Relaxed structures: Cd4SeSPo2

The Se and Po atoms of Cd4SeSPo2 were arranged in different patterns on the sites that they share. All patterns used one cell of 16 atoms with 6 of these sites, and the atoms and the lattice relaxed.

Cd4SeSPo2 (C2), relaxed in HSE06:
{"group": "C2", "cell": {"a": 9.043, "b": 12.656, "c": 6.395, "beta": 135.0}, "sites": [["Cd", "4c", 0.2115, 0.6221, 0.9688], ["Cd", "4c", 0.2426, 0.3779, 0.4541], ["Po", "2a", 0, 0, 0], ["Po", "2b", 0, 0.25, 0.5], ["S", "2a", 0, 0.5, 0], ["Se", "2b", 0, 0.75, 0.5]]}

Cd4SeSPo2 (C2), relaxed in PBEsol:
{"group": "C2", "cell": {"a": 8.966, "b": 12.486, "c": 6.34, "beta": 134.99}, "sites": [["Cd", "4c", 0.2104, 0.6219, 0.9679], ["Cd", "4c", 0.2424, 0.378, 0.4528], ["Po", "2a", 0, 0, 0], ["Po", "2b", 0, 0.25, 0.5], ["S", "2a", 0, 0.5001, 0], ["Se", "2b", 0, 0.75, 0.5]]}

Cd4SeSPo2 (C2), relaxed in r2SCAN:
{"group": "C2", "cell": {"a": 9.026, "b": 12.661, "c": 6.383, "beta": 134.99}, "sites": [["Cd", "4c", 0.2108, 0.3779, 0.4534], ["Cd", "4c", 0.2425, 0.6222, 0.0318], ["Po", "2a", 0, 0, 0], ["Po", "2b", 0, 0.75, 0.5], ["S", "2a", 0, 0.4999, 0], ["Se", "2b", 0, 0.25, 0.5]]}

Cd4SeSPo2 (Fmm2), relaxed in HSE06:
{"group": "Fmm2", "cell": {"a": 9.023, "b": 9.025, "c": 12.765}, "sites": [["Cd", "8c", 0, 0.2424, 0.3906], ["Cd", "8d", 0.2424, 0, 0.6094], ["Po", "8b", 0.25, 0.25, 0.25], ["S", "4a", 0, 0, 0.5], ["Se", "4a", 0, 0, 0.9999]]}

Cd4SeSPo2 (Fmm2), relaxed in PBEsol:
{"group": "Fmm2", "cell": {"a": 8.929, "b": 8.93, "c": 12.65}, "sites": [["Cd", "8c", 0, 0.2422, 0.3913], ["Cd", "8d", 0.2423, 0, 0.6087], ["Po", "8b", 0.25, 0.25, 0.25], ["S", "4a", 0, 0, 0.5], ["Se", "4a", 0, 0, 0]]}

Cd4SeSPo2 (Fmm2), relaxed in r2SCAN:
{"group": "Fmm2", "cell": {"a": 9.025, "b": 9.027, "c": 12.721}, "sites": [["Cd", "8c", 0, 0.2424, 0.391], ["Cd", "8d", 0.2425, 0, 0.609], ["Po", "8b", 0.25, 0.25, 0.2501], ["S", "4a", 0, 0, 0.5], ["Se", "4a", 0, 0, 0.9998]]}

Cd4SeSPo2 (Aem2), relaxed in PBEsol:
{"group": "Aem2", "cell": {"a": 8.966, "b": 8.905, "c": 12.558}, "sites": [["Cd", "4c", 0.0317, 0.25, 0.1411], ["Cd", "4c", 0.4839, 0.25, 0.1164], ["Cd", "8d", 0.2685, 0.0228, 0.3721], ["Po", "4a", 0, 0, 0.4984], ["Po", "4c", 0.2533, 0.25, 0.7491], ["S", "4c", 0.2682, 0.25, 0.2499], ["Se", "4b", 0.5, 0, 0.0009]]}

Cd4SeSPo2 (Aem2), relaxed in r2SCAN:
{"group": "Aem2", "cell": {"a": 9.043, "b": 9.023, "c": 12.644}, "sites": [["Cd", "4c", 0.031, 0.25, 0.1401], ["Cd", "4c", 0.4838, 0.25, 0.1164], ["Cd", "8d", 0.2679, 0.0225, 0.3721], ["Po", "4a", 0, 0, 0.4989], ["Po", "4c", 0.2539, 0.25, 0.7493], ["S", "4c", 0.2676, 0.25, 0.2501], ["Se", "4b", 0.5, 0, 0.001]]}

Cd4SeSPo2 (Ama2), relaxed in PBEsol:
{"group": "Ama2", "cell": {"a": 8.924, "b": 8.964, "c": 12.574}, "sites": [["Cd", "4b", 0.25, 0.0217, 0.3794], ["Cd", "4b", 0.25, 0.4747, 0.3637], ["Cd", "8c", 0.0233, 0.2659, 0.1278], ["Po", "4a", 0, 0, 0.0026], ["Po", "4b", 0.25, 0.2518, 0.7502], ["S", "4b", 0.25, 0.2452, 0.2497], ["Se", "4a", 0, 0, 0.4988]]}

Cd4SeSPo2 (Ama2), relaxed in r2SCAN:
{"group": "Ama2", "cell": {"a": 9.027, "b": 9.032, "c": 12.682}, "sites": [["Cd", "4b", 0.25, 0.021, 0.3794], ["Cd", "4b", 0.25, 0.4749, 0.3646], ["Cd", "8c", 0.0231, 0.2651, 0.1278], ["Po", "4a", 0, 0, 0.002], ["Po", "4b", 0.25, 0.2514, 0.7499], ["S", "4b", 0.25, 0.2454, 0.2497], ["Se", "4a", 0, 0, 0.4988]]}
